Relaxed structures from a DFT study of these cases:
- an N vacancy with added F near the interface of pseudomorphic Al0.25Ga0.75N on GaN(0001)
- an N vacancy near the interface of pseudomorphic Al0.25Ga0.75N on GaN(0001)

They can include metastable forms and reference structures, such as a clean host or a free molecule. Learned potentials proposed many of the starting structures, and made any amorphous part.

A periodic cell (Al20FGa140N160, charge +3, net moment 2 μB), relaxed in r2SCAN:
321
Lattice="12.7344 0 0 0 11.0283 0 0 0 25.7721" pbc="T T T"
N 0.093 7.408 0.58
N 0.001 1.849 0.713
N 6.373 1.843 0.705
N 9.553 1.839 0.663
N 3.197 1.851 0.658
N 1.59 4.591 0.703
N 4.784 4.598 0.704
N 7.961 4.596 0.712
N 11.144 4.584 0.683
N 3.219 7.369 0.691
N 6.384 7.357 0.657
N 9.546 7.363 0.68
N 1.624 10.138 0.693
N 4.788 10.116 0.704
N 7.971 10.105 0.71
N 11.138 10.114 0.705
Ga 11.201 6.468 0.951
Ga 1.645 6.43 1.24
Ga 0.024 9.242 1.24
Ga 1.613 0.948 1.305
Ga 4.779 0.927 1.315
Ga 7.961 0.92 1.31
Ga 11.136 0.931 1.316
Ga 3.196 3.675 1.313
Ga 6.367 3.674 1.331
Ga 9.543 3.667 1.312
Ga 12.731 3.683 1.325
Ga 4.804 6.436 1.303
Ga 7.956 6.432 1.31
Ga 3.204 9.203 1.316
Ga 6.374 9.187 1.315
Ga 9.553 9.187 1.326
N 11.549 6.675 2.897
N 4.769 0.922 3.284
N 7.93 0.895 3.279
N 11.132 0.91 3.294
N 1.611 0.96 3.278
N 9.489 3.598 3.288
N 3.174 3.684 3.285
N 6.35 3.666 3.296
N 12.713 3.675 3.308
N 1.701 6.412 3.267
N 4.781 6.419 3.273
N 7.88 6.415 3.286
N 3.19 9.196 3.292
N 6.359 9.18 3.288
N 9.542 9.174 3.309
N 0.046 9.31 3.269
N 10.719 6.182 3.711
Ga 0.316 7.542 3.665
Ga 0.007 1.81 3.922
Ga 6.354 1.834 3.923
Ga 9.505 1.771 3.925
Ga 3.201 1.857 3.919
Ga 1.587 4.575 3.918
Ga 4.769 4.59 3.919
Ga 7.927 4.575 3.933
Ga 3.261 7.367 3.915
Ga 6.315 7.354 3.924
Ga 4.785 10.123 3.921
Ga 7.926 10.117 3.927
Ga 11.124 10.111 3.921
Ga 1.657 10.187 3.914
Ga 11.075 4.292 4.051
Ga 9.267 7.444 4.052
F 12.71 7.341 5.761
N 3.184 1.833 5.878
N 6.357 1.832 5.882
N 9.525 1.811 5.884
N 12.728 1.825 5.886
N 1.57 4.58 5.879
N 4.762 4.597 5.882
N 7.947 4.591 5.895
N 3.176 7.36 5.875
N 6.344 7.356 5.884
N 1.6 10.11 5.875
N 4.766 10.105 5.881
N 7.947 10.099 5.887
N 11.122 10.096 5.881
N 11.123 4.514 5.961
N 9.48 7.375 5.961
Ga 1.607 0.948 6.543
Ga 4.775 0.911 6.535
Ga 7.927 0.902 6.544
Ga 11.117 0.942 6.542
Ga 3.204 3.646 6.537
Ga 6.347 3.661 6.537
Ga 4.791 6.422 6.545
Ga 6.352 9.192 6.542
Ga 0.01 3.639 6.587
Ga 9.476 3.611 6.583
Ga 1.809 6.296 6.615
Ga 10.882 6.279 6.6
Ga 7.873 6.408 6.584
Ga 3.194 9.197 6.55
Ga 9.52 9.219 6.59
Ga 12.73 9.452 6.615
N 1.583 0.91 8.481
N 4.765 0.914 8.479
N 7.946 0.912 8.486
N 11.134 0.91 8.482
N 3.171 3.673 8.477
N 6.353 3.671 8.483
N 9.53 3.663 8.508
N 12.731 3.663 8.511
N 1.58 6.427 8.478
N 4.759 6.428 8.483
N 7.939 6.422 8.508
N 11.128 6.423 8.467
N 3.176 9.185 8.486
N 6.357 9.184 8.485
N 9.54 9.192 8.513
N 12.726 9.184 8.478
Ga 3.181 1.832 9.139
Ga 6.354 1.833 9.14
Ga 4.766 4.588 9.142
Ga 12.72 7.344 9.125
Ga 4.774 10.112 9.142
Ga 9.533 1.82 9.153
Ga 12.727 1.818 9.155
Ga 1.588 4.569 9.165
Ga 7.936 4.582 9.161
Ga 11.13 4.564 9.159
Ga 3.19 7.36 9.158
Ga 6.348 7.354 9.153
Ga 9.52 7.356 9.159
Ga 1.606 10.112 9.157
Ga 7.934 10.111 9.154
Ga 11.118 10.115 9.166
N 3.175 1.835 11.074
N 6.36 1.832 11.08
N 9.545 1.83 11.084
N 12.727 1.828 11.087
N 1.587 4.595 11.088
N 4.764 4.593 11.08
N 7.952 4.591 11.093
N 11.133 4.593 11.085
N 3.174 7.346 11.084
N 6.356 7.349 11.084
N 9.544 7.344 11.085
N 12.725 7.347 11.052
N 1.582 10.105 11.083
N 4.769 10.107 11.08
N 7.947 10.106 11.089
N 11.141 10.105 11.09
Ga 1.589 0.918 11.74
Ga 4.768 0.917 11.735
Ga 7.95 0.917 11.741
Ga 11.134 0.917 11.746
Ga 3.18 3.669 11.739
Ga 6.356 3.669 11.728
Ga 9.54 3.667 11.742
Ga 12.727 3.67 11.73
Ga 1.581 6.432 11.737
Ga 4.77 6.427 11.741
Ga 7.946 6.428 11.742
Ga 11.137 6.43 11.738
Ga 3.18 9.189 11.729
Ga 6.357 9.186 11.741
Ga 9.54 9.187 11.731
Ga 12.729 9.182 11.738
N 1.619 0.934 13.682
N 4.74 0.935 13.679
N 7.985 0.935 13.684
N 11.108 0.934 13.687
N 3.179 3.638 13.681
N 9.547 3.638 13.684
N 6.362 3.674 13.66
N 12.73 3.674 13.659
N 4.801 6.449 13.682
N 7.924 6.449 13.684
N 11.171 6.45 13.679
N 1.554 6.45 13.678
N 12.731 9.149 13.678
N 3.179 9.188 13.659
N 6.362 9.153 13.684
N 9.547 9.188 13.66
Al 3.181 1.836 14.293
Ga 6.362 1.836 14.308
Al 9.546 1.836 14.296
Ga 12.731 1.836 14.309
Ga 1.588 4.593 14.307
Ga 4.772 4.593 14.308
Ga 7.954 4.592 14.308
Ga 11.139 4.593 14.309
Al 12.73 7.35 14.297
Ga 3.179 7.351 14.307
Al 6.363 7.351 14.294
Ga 9.547 7.35 14.309
Ga 1.589 10.107 14.307
Ga 4.771 10.109 14.307
Ga 7.955 10.108 14.309
Ga 11.139 10.105 14.309
N 3.183 1.838 16.178
N 9.55 1.839 16.18
N -0.001 7.352 16.181
N 6.367 7.352 16.179
N 0 1.875 16.254
N 6.366 1.873 16.253
N 1.56 4.578 16.253
N 4.806 4.577 16.253
N 7.928 4.577 16.254
N 11.173 4.579 16.254
N 3.182 7.388 16.253
N 9.551 7.387 16.255
N 1.621 10.091 16.253
N 4.744 10.092 16.253
N 7.99 10.091 16.254
N 11.112 10.09 16.255
Ga 1.599 0.924 16.857
Ga 4.769 0.923 16.858
Ga 7.964 0.923 16.858
Ga 11.136 0.923 16.857
Al -0.001 3.677 16.855
Ga 3.184 3.669 16.857
Al 6.367 3.676 16.854
Ga 9.55 3.669 16.86
Ga 1.585 6.437 16.86
Ga 4.782 6.437 16.857
Ga 7.952 6.437 16.859
Ga 11.149 6.437 16.862
Ga 0 9.183 16.86
Al 3.184 9.191 16.852
Ga 6.367 9.183 16.857
Al 9.55 9.19 16.855
N 0.001 3.679 18.744
N 6.369 3.677 18.742
N 3.188 9.193 18.74
N 9.553 9.191 18.744
N 1.628 0.942 18.81
N 4.746 0.94 18.811
N 7.994 0.94 18.811
N 11.112 0.941 18.81
N 3.187 3.64 18.81
N 9.554 3.641 18.814
N 1.562 6.455 18.814
N 4.812 6.454 18.81
N 7.93 6.454 18.813
N 11.179 6.455 18.817
N 0.003 9.155 18.815
N 6.37 9.155 18.81
Ga 0.003 1.845 19.406
Al 3.188 1.841 19.407
Ga 6.37 1.847 19.41
Al 9.553 1.839 19.408
Ga 1.591 4.592 19.404
Ga 4.785 4.594 19.407
Ga 7.954 4.593 19.406
Ga 11.15 4.594 19.411
Al 0.004 7.355 19.411
Ga 3.19 7.362 19.404
Al 6.37 7.356 19.406
Ga 9.554 7.361 19.41
Ga 1.604 10.111 19.404
Ga 4.774 10.109 19.407
Ga 7.965 10.109 19.407
Ga 11.139 10.11 19.404
N 3.192 1.843 21.299
N 9.554 1.84 21.3
N 0.008 7.358 21.309
N 6.374 7.358 21.297
N 0.005 1.878 21.367
N 6.373 1.88 21.371
N 1.567 4.576 21.364
N 4.815 4.58 21.368
N 7.929 4.578 21.367
N 11.18 4.58 21.378
N 3.196 7.396 21.364
N 9.558 7.393 21.377
N 1.636 10.099 21.365
N 4.752 10.096 21.368
N 7.995 10.095 21.367
N 11.113 10.099 21.365
Ga 1.605 6.435 21.941
Ga 0.008 9.202 21.941
Ga 1.606 0.932 21.956
Ga 4.776 0.926 21.96
Ga 7.968 0.925 21.961
Ga 11.141 0.93 21.958
Al 0.01 3.676 21.953
Ga 3.193 3.672 21.957
Al 6.372 3.678 21.963
Ga 9.549 3.669 21.952
Ga 4.792 6.439 21.955
Ga 7.953 6.436 21.951
Ga 11.156 6.441 21.958
Al 3.194 9.197 21.955
Ga 6.373 9.188 21.959
Al 9.555 9.2 21.953
N 4.749 0.944 23.925
N 7.997 0.942 23.928
N 11.114 0.948 23.928
N 1.637 0.955 23.924
N 3.194 3.642 23.924
N 9.548 3.634 23.92
N 0.013 3.674 23.855
N 6.374 3.68 23.864
N 1.59 6.45 23.905
N 4.826 6.456 23.921
N 7.926 6.452 23.918
N 0.014 9.183 23.907
N 3.197 9.199 23.856
N 6.376 9.154 23.925
N 9.556 9.205 23.854
N 11.194 6.463 23.952
Al 0.055 7.385 24.448
Ga 0.008 1.843 24.512
Al 3.197 1.847 24.52
Ga 6.372 1.847 24.512
Al 9.552 1.838 24.523
Ga 1.6 4.591 24.496
Ga 4.788 4.598 24.509
Ga 7.957 4.595 24.512
Ga 11.15 4.566 24.468
Ga 3.211 7.366 24.491
Al 6.375 7.358 24.519
Ga 9.531 7.375 24.466
Ga 1.618 10.128 24.493
Ga 4.785 10.116 24.509
Ga 7.965 10.114 24.512
Ga 11.142 10.119 24.497

A periodic cell (Al20FGa140N160, charge +3), relaxed in r2SCAN:
321
Lattice="12.7344 0 0 0 11.0283 0 0 0 25.7721" pbc="T T T"
N 0.089 7.411 0.595
N 0.004 1.832 0.708
N 6.377 1.835 0.706
N 9.545 1.813 0.651
N 3.2 1.851 0.658
N 11.133 4.525 0.659
N 1.584 4.591 0.705
N 4.782 4.595 0.706
N 7.956 4.591 0.71
N 6.404 7.345 0.667
N 9.598 7.329 0.711
N 3.225 7.364 0.697
N 1.634 10.136 0.688
N 4.796 10.11 0.707
N 7.984 10.08 0.714
N 11.137 10.111 0.7
Ga 11.246 6.386 0.952
Ga 0.026 9.259 1.233
Ga 1.618 0.946 1.305
Ga 4.78 0.924 1.316
Ga 7.959 0.897 1.311
Ga 11.134 0.926 1.313
Ga 9.521 3.634 1.297
Ga 3.192 3.676 1.315
Ga 6.364 3.668 1.332
Ga 12.731 3.664 1.323
Ga 1.646 6.429 1.252
Ga 4.813 6.432 1.306
Ga 7.984 6.423 1.325
Ga 3.21 9.201 1.319
Ga 6.381 9.176 1.32
Ga 9.571 9.165 1.337
N 11.681 6.518 2.922
N 4.763 0.928 3.285
N 7.915 0.871 3.278
N 11.123 0.922 3.29
N 1.616 0.981 3.276
N 9.431 3.543 3.264
N 3.156 3.707 3.285
N 6.337 3.67 3.296
N 12.694 3.666 3.299
N 1.672 6.448 3.276
N 4.79 6.427 3.278
N 7.941 6.421 3.306
N 3.193 9.205 3.293
N 6.362 9.172 3.291
N 9.562 9.17 3.32
N 0.055 9.388 3.257
Ga 0.289 7.624 3.63
N 10.73 6.159 3.659
Ga 9.485 1.746 3.925
Ga 0.002 1.815 3.919
Ga 6.351 1.834 3.922
Ga 3.2 1.877 3.918
Ga 1.556 4.596 3.908
Ga 4.759 4.597 3.921
Ga 7.92 4.57 3.932
Ga 3.259 7.379 3.918
Ga 6.341 7.351 3.93
Ga 4.79 10.127 3.923
Ga 7.929 10.101 3.933
Ga 11.126 10.136 3.928
Ga 1.672 10.216 3.919
Ga 11.013 4.266 3.97
Ga 9.341 7.451 4.106
F 12.7 7.379 5.774
N 3.18 1.846 5.877
N 6.353 1.84 5.881
N 9.521 1.818 5.884
N 12.721 1.838 5.883
N 1.56 4.597 5.87
N 4.755 4.606 5.883
N 7.938 4.6 5.894
N 11.108 4.55 5.898
N 3.174 7.371 5.876
N 6.342 7.361 5.888
N 1.6 10.124 5.878
N 4.766 10.113 5.882
N 7.945 10.107 5.892
N 11.119 10.108 5.887
N 9.469 7.393 6.007
Ga 4.77 0.92 6.534
Ga 7.922 0.912 6.546
Ga 1.601 0.962 6.543
Ga 11.114 0.953 6.543
Ga 3.192 3.659 6.533
Ga 6.34 3.668 6.537
Ga 4.786 6.43 6.546
Ga 6.351 9.198 6.546
Ga 9.472 3.626 6.566
Ga 12.727 3.66 6.559
Ga 1.797 6.314 6.607
Ga 10.883 6.297 6.601
Ga 7.868 6.415 6.594
Ga 3.193 9.208 6.551
Ga 9.516 9.237 6.608
Ga 12.729 9.457 6.614
N 1.579 0.921 8.48
N 4.761 0.922 8.479
N 7.941 0.92 8.488
N 11.131 0.92 8.483
N 3.164 3.683 8.474
N 6.348 3.678 8.483
N 9.53 3.674 8.494
N 12.72 3.676 8.489
N 1.576 6.438 8.473
N 4.755 6.437 8.484
N 7.933 6.427 8.517
N 11.127 6.429 8.469
N 3.173 9.194 8.487
N 6.354 9.191 8.488
N 9.538 9.205 8.528
N 12.724 9.194 8.479
Ga 3.177 1.841 9.137
Ga 6.35 1.841 9.14
Ga 9.53 1.83 9.149
Ga 12.723 1.832 9.147
Ga 4.76 4.596 9.141
Ga 12.717 7.353 9.125
Ga 4.771 10.12 9.143
Ga 1.579 4.579 9.155
Ga 7.933 4.588 9.159
Ga 11.126 4.574 9.157
Ga 3.186 7.368 9.156
Ga 6.343 7.361 9.157
Ga 9.516 7.364 9.16
Ga 1.602 10.122 9.157
Ga 7.93 10.121 9.16
Ga 11.118 10.126 9.171
N 3.173 1.841 11.072
N 6.356 1.837 11.081
N 9.542 1.837 11.081
N 12.725 1.837 11.082
N 1.583 4.6 11.081
N 4.761 4.598 11.079
N 7.95 4.594 11.092
N 11.129 4.598 11.083
N 9.542 7.349 11.087
N 3.171 7.352 11.083
N 6.353 7.355 11.087
N 12.723 7.353 11.053
N 1.58 10.112 11.083
N 4.767 10.113 11.081
N 7.944 10.113 11.094
N 11.14 10.113 11.093
Ga 1.585 0.925 11.738
Ga 4.764 0.923 11.735
Ga 7.948 0.923 11.741
Ga 11.133 0.925 11.745
Ga 3.176 3.675 11.736
Ga 6.353 3.675 11.728
Ga 9.538 3.673 11.742
Ga 12.725 3.676 11.729
Ga 1.578 6.437 11.735
Ga 4.766 6.432 11.741
Ga 7.944 6.433 11.741
Ga 11.135 6.435 11.738
Ga 3.178 9.194 11.729
Ga 6.354 9.191 11.744
Ga 9.538 9.193 11.732
Ga 12.728 9.188 11.739
N 1.617 0.937 13.68
N 4.738 0.938 13.679
N 7.984 0.939 13.684
N 11.107 0.937 13.685
N 3.176 3.642 13.679
N 9.546 3.641 13.684
N 6.36 3.677 13.66
N 12.728 3.677 13.658
N 1.553 6.453 13.677
N 4.799 6.451 13.683
N 7.923 6.452 13.684
N 11.17 6.452 13.679
N 3.178 9.191 13.659
N 6.361 9.156 13.686
N 9.546 9.19 13.661
N 12.73 9.152 13.679
Al 3.179 1.839 14.292
Ga 6.361 1.839 14.308
Al 9.545 1.839 14.296
Ga 12.73 1.839 14.309
Ga 1.586 4.596 14.307
Ga 4.77 4.595 14.308
Ga 7.952 4.595 14.308
Ga 11.138 4.596 14.309
Ga 3.178 7.353 14.307
Al 6.362 7.353 14.294
Ga 9.546 7.353 14.309
Al 12.73 7.352 14.296
Ga 1.587 10.109 14.307
Ga 4.77 10.111 14.308
Ga 7.954 10.11 14.309
Ga 11.138 10.108 14.308
N 3.183 1.838 16.177
N 9.55 1.838 16.181
N -0.001 7.352 16.181
N 6.367 7.351 16.18
N 0 1.874 16.254
N 6.366 1.873 16.253
N 1.56 4.578 16.253
N 4.805 4.577 16.253
N 7.927 4.577 16.255
N 11.172 4.578 16.255
N 3.182 7.387 16.253
N 9.551 7.386 16.255
N 1.621 10.091 16.253
N 4.744 10.092 16.253
N 7.99 10.091 16.255
N 11.112 10.09 16.254
Ga 1.599 0.923 16.857
Ga 4.769 0.923 16.858
Ga 7.964 0.922 16.858
Ga 11.136 0.922 16.857
Al -0.001 3.677 16.854
Ga 3.184 3.668 16.857
Al 6.366 3.675 16.854
Ga 9.55 3.669 16.86
Ga 1.585 6.437 16.86
Ga 4.782 6.436 16.858
Ga 7.952 6.436 16.859
Ga 11.149 6.437 16.862
Ga 0 9.182 16.86
Al 3.184 9.19 16.853
Ga 6.367 9.182 16.858
Al 9.55 9.189 16.855
N 0.002 3.676 18.744
N 6.37 3.674 18.742
N 3.189 9.19 18.742
N 9.554 9.187 18.745
N 1.63 0.938 18.809
N 4.747 0.937 18.811
N 7.994 0.936 18.811
N 11.113 0.936 18.81
N 3.188 3.637 18.81
N 9.554 3.637 18.815
N 1.564 6.452 18.815
N 4.814 6.451 18.811
N 7.931 6.451 18.814
N 11.181 6.451 18.817
N 0.005 9.151 18.815
N 6.371 9.151 18.811
Ga 0.004 1.841 19.404
Al 3.189 1.838 19.407
Ga 6.371 1.843 19.41
Al 9.553 1.834 19.406
Ga 1.592 4.589 19.404
Ga 4.785 4.591 19.409
Ga 7.954 4.591 19.407
Ga 11.151 4.59 19.411
Al 0.006 7.351 19.412
Ga 3.192 7.359 19.406
Al 6.372 7.352 19.409
Ga 9.556 7.356 19.412
Ga 1.605 10.107 19.405
Ga 4.776 10.106 19.408
Ga 7.967 10.104 19.408
Ga 11.139 10.106 19.405
N 3.194 1.838 21.299
N 9.555 1.831 21.297
N 0.011 7.352 21.311
N 6.378 7.351 21.301
N 0.007 1.871 21.364
N 6.375 1.874 21.371
N 1.569 4.572 21.365
N 4.816 4.575 21.37
N 7.929 4.574 21.368
N 11.181 4.572 21.378
N 3.199 7.39 21.367
N 9.562 7.385 21.379
N 1.639 10.093 21.366
N 4.755 10.09 21.369
N 7.999 10.086 21.369
N 11.115 10.091 21.367
Al 0.013 3.668 21.95
Ga 9.546 3.66 21.947
Ga 1.608 6.431 21.944
Ga 0.011 9.196 21.943
Ga 1.609 0.926 21.954
Ga 4.778 0.921 21.961
Ga 7.968 0.916 21.96
Ga 11.143 0.923 21.954
Ga 3.195 3.667 21.958
Al 6.372 3.672 21.964
Ga 4.796 6.434 21.959
Ga 7.959 6.432 21.956
Ga 11.159 6.433 21.959
Al 3.198 9.191 21.957
Ga 6.376 9.181 21.962
Al 9.557 9.19 21.957
N 0.019 3.662 23.849
N 1.641 0.948 23.921
N 4.75 0.938 23.927
N 7.996 0.926 23.926
N 11.116 0.939 23.922
N 3.195 3.638 23.925
N 9.541 3.619 23.912
N 6.374 3.672 23.865
N 1.592 6.447 23.912
N 4.833 6.45 23.926
N 7.938 6.446 23.927
N 6.38 9.144 23.93
N 0.017 9.175 23.91
N 3.203 9.191 23.857
N 9.561 9.188 23.86
N 11.203 6.445 23.957
Ga 0.011 1.832 24.508
Al 3.199 1.843 24.52
Ga 6.375 1.838 24.513
Al 9.55 1.822 24.515
Ga 11.147 4.539 24.453
Ga 1.6 4.586 24.497
Ga 4.789 4.591 24.511
Ga 7.957 4.587 24.512
Al 6.385 7.349 24.527
Al 0.055 7.379 24.452
Ga 3.216 7.36 24.497
Ga 9.55 7.36 24.485
Ga 1.625 10.122 24.49
Ga 4.79 10.109 24.512
Ga 7.97 10.1 24.517
Ga 11.143 10.113 24.495

A periodic cell (Al20FGa140N160, charge +2, net moment 1 μB), relaxed in r2SCAN:
321
Lattice="12.7344 0 0 0 11.0283 0 0 0 25.7721" pbc="T T T"
N 0.068 7.395 0.606
N 6.372 1.841 0.706
N 9.55 1.834 0.661
N 12.732 1.848 0.716
N 3.195 1.851 0.659
N 1.585 4.589 0.707
N 4.78 4.598 0.706
N 7.956 4.593 0.708
N 11.136 4.578 0.681
N 3.215 7.368 0.693
N 6.38 7.356 0.655
N 9.54 7.358 0.677
N 1.622 10.137 0.694
N 4.787 10.115 0.706
N 7.972 10.101 0.712
N 11.135 10.112 0.708
Ga 11.173 6.449 1.092
Ga 1.609 0.949 1.314
Ga 4.777 0.927 1.321
Ga 7.961 0.915 1.318
Ga 11.133 0.928 1.325
Ga 3.191 3.676 1.321
Ga 6.366 3.674 1.337
Ga 9.54 3.663 1.316
Ga 12.72 3.685 1.34
Ga 1.637 6.43 1.255
Ga 4.801 6.437 1.31
Ga 7.955 6.431 1.314
Ga 0.02 9.239 1.254
Ga 3.202 9.203 1.324
Ga 6.374 9.184 1.321
Ga 9.553 9.176 1.341
N 11.562 6.688 2.948
N 4.771 0.925 3.286
N 7.937 0.893 3.282
N 11.131 0.912 3.297
N 1.613 0.974 3.281
N 9.495 3.612 3.283
N 3.173 3.692 3.289
N 6.353 3.667 3.298
N 12.699 3.688 3.315
N 1.727 6.42 3.275
N 4.799 6.424 3.275
N 7.908 6.413 3.28
N 3.198 9.202 3.296
N 6.367 9.18 3.289
N 9.551 9.156 3.316
N 0.064 9.338 3.275
Ga 0.311 7.546 3.618
Ga 0.001 1.826 3.925
Ga 6.361 1.833 3.925
Ga 9.512 1.785 3.928
Ga 3.203 1.866 3.922
Ga 1.577 4.586 3.92
Ga 4.771 4.595 3.922
Ga 7.936 4.579 3.935
Ga 3.274 7.371 3.922
Ga 6.344 7.351 3.927
Ga 4.793 10.124 3.924
Ga 7.943 10.105 3.93
Ga 11.13 10.107 3.923
Ga 1.663 10.2 3.923
Ga 11.056 4.367 4.059
N 10.922 6.287 4.073
Ga 9.335 7.392 4.062
N 3.186 1.841 5.881
N 6.354 1.833 5.884
N 9.517 1.795 5.887
N 12.733 1.815 5.888
N 1.562 4.589 5.883
N 4.758 4.598 5.884
N 7.94 4.586 5.898
N 3.191 7.363 5.881
N 6.335 7.353 5.886
F 0.16 7.452 5.85
N 1.615 10.125 5.882
N 4.771 10.109 5.884
N 7.941 10.102 5.888
N 11.126 10.087 5.885
N 11.099 4.441 5.993
N 9.412 7.389 5.993
Ga 10.915 6.294 6.424
Ga 1.61 0.948 6.542
Ga 4.774 0.914 6.534
Ga 7.923 0.898 6.542
Ga 11.117 0.934 6.535
Ga 3.194 3.656 6.534
Ga 6.343 3.662 6.534
Ga 4.788 6.424 6.545
Ga 3.199 9.199 6.548
Ga 6.355 9.187 6.538
Ga 0.002 3.63 6.584
Ga 9.467 3.597 6.591
Ga 1.795 6.319 6.603
Ga 7.863 6.405 6.592
Ga 9.513 9.216 6.587
Ga 0.01 9.435 6.604
N 11.139 6.428 8.376
N 1.585 0.913 8.485
N 4.764 0.914 8.481
N 7.943 0.91 8.489
N 11.134 0.912 8.481
N 0.001 3.661 8.512
N 3.171 3.674 8.479
N 6.348 3.668 8.485
N 9.519 3.657 8.518
N 1.587 6.429 8.478
N 4.76 6.428 8.488
N 7.93 6.415 8.519
N 3.178 9.186 8.488
N 6.357 9.182 8.486
N 9.541 9.198 8.515
N 12.731 9.191 8.477
Ga 3.18 1.834 9.135
Ga 6.354 1.832 9.137
Ga 12.726 1.821 9.149
Ga 4.764 4.589 9.139
Ga 11.128 4.587 9.11
Ga 9.54 7.343 9.111
Ga 12.708 7.338 9.093
Ga 4.775 10.111 9.137
Ga 7.936 10.108 9.15
Ga 9.533 1.819 9.15
Ga 1.587 4.574 9.156
Ga 7.932 4.579 9.16
Ga 3.188 7.359 9.153
Ga 6.349 7.352 9.152
Ga 1.604 10.113 9.152
Ga 11.123 10.115 9.156
N 12.723 7.346 11.035
N 3.175 1.836 11.074
N 6.359 1.831 11.081
N 9.545 1.827 11.085
N 12.726 1.828 11.086
N 1.588 4.595 11.085
N 4.763 4.592 11.081
N 7.948 4.589 11.095
N 11.131 4.598 11.057
N 3.174 7.347 11.084
N 9.549 7.34 11.058
N 6.355 7.35 11.086
N 1.583 10.106 11.083
N 4.769 10.108 11.08
N 7.946 10.105 11.089
N 11.141 10.106 11.085
Ga 1.587 0.918 11.734
Ga 4.766 0.917 11.73
Ga 7.95 0.915 11.736
Ga 11.134 0.915 11.739
Ga 3.178 3.67 11.734
Ga 6.355 3.669 11.725
Ga 9.544 3.67 11.725
Ga 12.721 3.674 11.712
Ga 1.577 6.434 11.724
Ga 4.769 6.427 11.736
Ga 7.952 6.43 11.726
Ga 11.136 6.429 11.719
Ga 3.18 9.189 11.724
Ga 6.357 9.186 11.737
Ga 9.542 9.18 11.713
Ga 12.728 9.178 11.724
N 12.727 3.674 13.649
N 9.546 9.185 13.649
N 1.618 0.934 13.68
N 4.738 0.934 13.678
N 7.984 0.935 13.682
N 11.107 0.932 13.683
N 3.177 3.638 13.68
N 9.548 3.638 13.674
N 6.36 3.673 13.66
N 4.799 6.448 13.681
N 7.925 6.45 13.675
N 11.17 6.449 13.668
N 1.552 6.45 13.671
N 12.73 9.148 13.671
N 3.178 9.188 13.657
N 6.361 9.153 13.683
Al 3.179 1.835 14.289
Ga 6.361 1.835 14.304
Al 9.546 1.836 14.287
Ga 12.73 1.837 14.301
Ga 1.584 4.593 14.297
Ga 4.77 4.592 14.304
Ga 7.955 4.593 14.297
Ga 11.138 4.594 14.298
Al 6.363 7.35 14.287
Ga 9.547 7.349 14.298
Al 12.729 7.349 14.287
Ga 3.177 7.35 14.301
Ga 1.586 10.106 14.3
Ga 4.77 10.108 14.304
Ga 7.956 10.106 14.301
Ga 11.137 10.103 14.299
N 3.181 1.837 16.175
N 9.548 1.838 16.175
N 12.732 1.874 16.248
N 1.558 4.577 16.247
N 7.926 4.576 16.247
N 11.171 4.578 16.247
N 3.18 7.387 16.249
N 6.366 7.35 16.174
N 9.55 7.386 16.247
N 12.732 7.351 16.174
N 1.619 10.09 16.248
N 7.989 10.09 16.249
N 11.11 10.089 16.247
N 6.364 1.872 16.251
N 4.803 4.576 16.251
N 4.742 10.091 16.251
Al 6.365 3.675 16.849
Al 12.731 3.676 16.849
Al 3.181 9.19 16.849
Al 9.549 9.188 16.849
Ga 1.596 0.922 16.854
Ga 4.767 0.922 16.856
Ga 7.963 0.922 16.854
Ga 11.134 0.922 16.852
Ga 3.181 3.668 16.854
Ga 9.549 3.668 16.854
Ga 1.583 6.436 16.854
Ga 4.78 6.436 16.854
Ga 7.951 6.435 16.853
Ga 11.147 6.436 16.855
Ga 6.366 9.182 16.853
Ga 12.732 9.182 16.855
N -0.001 3.677 18.738
N 6.367 3.676 18.738
N 3.184 9.192 18.738
N 9.551 9.19 18.739
N 1.625 0.94 18.807
N 4.743 0.939 18.809
N 7.992 0.939 18.807
N 11.11 0.939 18.805
N 3.184 3.639 18.807
N 9.551 3.639 18.808
N 1.559 6.453 18.809
N 4.809 6.453 18.807
N 7.927 6.453 18.807
N 11.177 6.453 18.81
N 0.001 9.153 18.809
N 6.368 9.153 18.806
Ga 0 1.845 19.405
Al 3.185 1.839 19.407
Ga 6.368 1.845 19.409
Al 9.551 1.838 19.406
Ga 1.587 4.591 19.405
Ga 4.782 4.592 19.407
Ga 7.953 4.592 19.405
Ga 11.148 4.593 19.408
Al 0.002 7.354 19.408
Ga 3.186 7.36 19.405
Al 6.368 7.354 19.405
Ga 9.552 7.359 19.408
Ga 1.6 10.109 19.406
Ga 4.772 10.107 19.407
Ga 7.964 10.107 19.406
Ga 11.137 10.108 19.405
N 3.188 1.841 21.298
N 9.552 1.838 21.297
N 0.006 7.356 21.302
N 6.371 7.356 21.294
N 0.002 1.877 21.365
N 6.37 1.878 21.368
N 1.563 4.576 21.364
N 4.811 4.578 21.366
N 7.926 4.576 21.364
N 11.177 4.578 21.371
N 3.191 7.394 21.364
N 9.555 7.392 21.37
N 1.631 10.097 21.365
N 4.748 10.094 21.366
N 7.994 10.093 21.365
N 11.112 10.095 21.364
Ga 1.602 0.93 21.96
Ga 4.773 0.925 21.962
Ga 7.966 0.923 21.963
Ga 11.139 0.927 21.961
Al 0.005 3.676 21.958
Ga 3.188 3.671 21.96
Al 6.369 3.677 21.964
Ga 9.548 3.668 21.956
Ga 1.597 6.436 21.95
Ga 4.788 6.438 21.958
Ga 7.953 6.436 21.954
Ga 11.153 6.439 21.959
Ga 0.005 9.195 21.951
Al 3.19 9.195 21.959
Ga 6.371 9.186 21.961
Al 9.553 9.196 21.957
N 4.745 0.943 23.925
N 7.996 0.939 23.927
N 11.111 0.945 23.927
N 1.632 0.953 23.924
N 3.189 3.641 23.924
N 9.546 3.633 23.918
N 0.007 3.674 23.855
N 6.37 3.677 23.862
N 1.579 6.451 23.912
N 4.822 6.455 23.92
N 7.925 6.45 23.916
N 11.189 6.459 23.934
N 0.009 9.173 23.913
N 3.194 9.198 23.856
N 6.374 9.153 23.924
N 9.554 9.199 23.854
Ga 0.003 1.845 24.52
Al 3.193 1.846 24.525
Ga 6.371 1.845 24.517
Al 9.55 1.837 24.526
Ga 1.593 4.591 24.506
Ga 4.784 4.596 24.515
Ga 7.955 4.593 24.515
Ga 11.146 4.577 24.484
Al 0.035 7.374 24.479
Ga 3.204 7.364 24.499
Al 6.374 7.356 24.522
Ga 9.54 7.366 24.483
Ga 1.613 10.123 24.501
Ga 4.783 10.113 24.515
Ga 7.966 10.109 24.519
Ga 11.138 10.114 24.506
